Relaxed point defects in GaAs (F-43m)

Each is one defect in a periodic cell, named by the atoms that it adds and removes. Nearby atoms may have rearranged, and its site needn't be the most stable one. Unless it was free, the lattice is the bulk crystal's, which may come from another functional.

One interstitial H atom (As27Ga27H, charge +1), relaxed in HSE06:
55
Lattice="-8.4997 0 8.4997 0 8.4997 8.4997 -8.4997 8.4997 0" pbc="T T T"
Ga -2.851 2.836 0.026
Ga -5.654 5.632 0.026
Ga -2.842 0.028 2.831
Ga -5.662 2.83 2.839
Ga -2.839 5.662 2.844
Ga -0.053 2.921 2.916
Ga -5.617 8.432 2.887
As -4.253 4.245 4.254
As -7.095 7.071 4.26
As -9.918 9.916 4.261
Ga -5.655 0.025 5.644
Ga -8.479 2.834 5.646
Ga -2.868 8.486 5.636
Ga -2.84 2.832 5.672
Ga -0.012 5.649 5.652
Ga -11.322 5.673 5.667
Ga -5.671 5.656 5.668
Ga -8.498 8.503 5.674
Ga -5.666 11.33 5.684
As -7.095 4.252 7.087
As -9.914 7.086 7.084
As -4.258 7.078 7.079
As -12.749 9.912 7.09
As -7.083 9.914 7.084
As -9.917 12.744 7.083
Ga -0.297 8.184 8.172
Ga -5.596 2.912 8.471
Ga -8.498 5.678 8.502
Ga -2.848 5.652 8.488
Ga -11.325 8.501 8.5
Ga -5.672 8.493 8.494
Ga -8.504 11.323 8.495
H -16.326 9.394 9.197
As -9.92 4.263 9.912
As -12.739 7.074 9.909
As -7.083 7.085 9.916
As -9.916 9.914 9.915
As -4.264 9.912 9.913
As -7.082 12.726 9.914
As -12.725 12.776 9.936
As -9.948 15.542 9.943
As -15.386 10.141 10.143
Ga -5.659 5.693 11.335
Ga -8.504 8.495 11.325
Ga -11.317 11.332 11.331
Ga -8.476 14.139 11.332
As -9.918 7.083 12.747
As -12.753 9.933 12.747
As -7.086 9.91 12.736
As -15.556 12.774 12.771
As -9.913 12.751 12.752
As -12.734 15.593 12.752
As -9.969 9.951 15.532
As -15.527 15.533 15.541
As -12.737 12.75 15.578

One interstitial H atom (As27Ga27H, atomic moments summing to 0.5 μB), relaxed in HSE06:
55
Lattice="-8.4997 0 8.4997 0 8.4997 8.4997 -8.4997 8.4997 0" pbc="T T T"
Ga -5.596 8.486 2.891
As -4.253 4.244 4.232
As -7.091 7.084 4.225
As -9.914 9.909 4.223
Ga -2.829 2.825 5.644
Ga -5.677 5.663 5.643
Ga -11.332 5.669 5.661
Ga -0.006 5.674 5.675
Ga -8.495 8.505 5.651
Ga -2.844 8.493 5.658
As -7.095 4.251 7.064
As -9.911 7.089 7.07
As -4.258 7.07 7.068
As -12.744 9.908 7.063
As -7.083 9.916 7.074
As -9.928 12.747 7.072
Ga -0.211 8.315 8.341
Ga -5.603 2.898 8.448
Ga -2.872 5.631 8.495
Ga -8.499 5.669 8.491
Ga -11.33 8.502 8.492
Ga -5.67 8.489 8.484
Ga -8.51 11.33 8.484
Ga -2.832 11.327 8.495
Ga -5.674 14.17 8.499
H -16.342 9.238 9.401
As -9.909 4.247 9.909
As -12.747 7.087 9.911
As -7.082 7.078 9.911
As -9.922 9.919 9.912
As -4.254 9.912 9.899
As -7.088 12.744 9.901
As -12.752 12.755 9.921
As -9.987 15.512 9.896
As -15.26 10.238 10.2
Ga -11.331 5.663 11.323
Ga -5.668 5.67 11.338
Ga -8.507 8.494 11.32
Ga -2.839 8.494 11.308
Ga -11.337 11.333 11.332
Ga -5.669 11.329 11.315
Ga -8.506 14.16 11.307
Ga -8.505 2.911 11.398
As -9.919 7.081 12.743
As -7.087 9.913 12.732
As -9.914 12.753 12.743
As -12.748 15.592 12.748
As -12.724 9.92 12.78
As -15.583 12.791 12.791
Ga -8.501 11.323 14.148
Ga -5.678 8.504 14.154
Ga -14.164 11.34 14.169
As -9.954 9.922 15.536
As -12.746 12.757 15.587
As -15.579 15.567 15.559
